Relaxed point defects in Ta7C6B2 (Immm)

Each is one defect in a periodic cell, named by the atoms that it adds and removes. Nearby atoms may have rearranged, and its site needn't be the most stable one. Unless it was free, the lattice is the bulk crystal's, which may come from another functional.

One interstitial H atom (B8C24HTa28), relaxed in r2SCAN with the lattice free:
61
Lattice="6.3 -0.0006 0.0021 3.1521 -0.1571 6.2425 -1.5728 -16.8326 1.9908" pbc="T T T"
Ta 0.039 -2.852 0.415
Ta 3.12 -2.855 0.41
C 4.725 -1.47 1.08
Ta 1.583 -14.026 1.821
Ta 4.728 -14.032 1.817
C 1.58 -11.809 1.831
C 4.727 -11.805 1.831
Ta 1.581 -9.601 1.883
Ta 4.726 -9.579 1.889
C 4.729 -7.35 1.945
C 1.579 -7.332 1.937
Ta 4.728 -5.173 1.969
Ta 1.581 -5.07 2.001
C 1.58 -2.742 1.994
H 4.733 -3.299 2.415
B 4.728 -1.065 2.666
B 1.577 -1.298 2.885
Ta 1.547 -16.742 3.129
Ta 4.756 -16.743 3.13
C 0.003 -13.963 3.32
C 3.157 -13.905 3.332
Ta 0.003 -11.807 3.386
Ta 3.156 -11.798 3.405
C 3.153 -9.568 3.451
C 6.303 -9.58 3.452
Ta 3.146 -7.336 3.507
Ta 6.313 -7.336 3.51
C 6.299 -5.152 3.561
C 3.159 -5.148 3.56
Ta 3.173 -3.02 3.561
Ta 6.289 -3.027 3.565
Ta 3.174 -0.138 4.278
Ta 6.277 -0.14 4.281
C 7.877 -1.748 4.505
B 0.002 -16.159 4.778
B 3.152 -16.038 4.828
Ta 1.57 -14.126 4.828
Ta 4.73 -14.128 4.822
C 1.578 -11.897 4.954
C 4.73 -11.902 4.954
Ta 1.576 -9.667 5.01
Ta 4.731 -9.668 5.011
C 1.58 -7.401 5.067
C 4.73 -7.409 5.066
Ta 4.728 -5.186 5.119
Ta 7.882 -5.201 5.154
C 4.729 -2.804 5.188
B 4.727 -1.182 5.897
B 7.876 -0.95 5.866
C 3.154 -15.251 6.325
C 6.303 -15.341 6.307
Ta 3.152 -11.865 6.51
Ta 6.308 -11.869 6.512
C 3.156 -9.689 6.571
C 6.304 -9.684 6.571
Ta 3.159 -7.417 6.632
Ta 6.302 -7.413 6.631
C 3.175 -5.204 6.678
C 6.285 -5.204 6.678
B 3.153 -16.081 7.776
B 6.304 -16.002 7.807
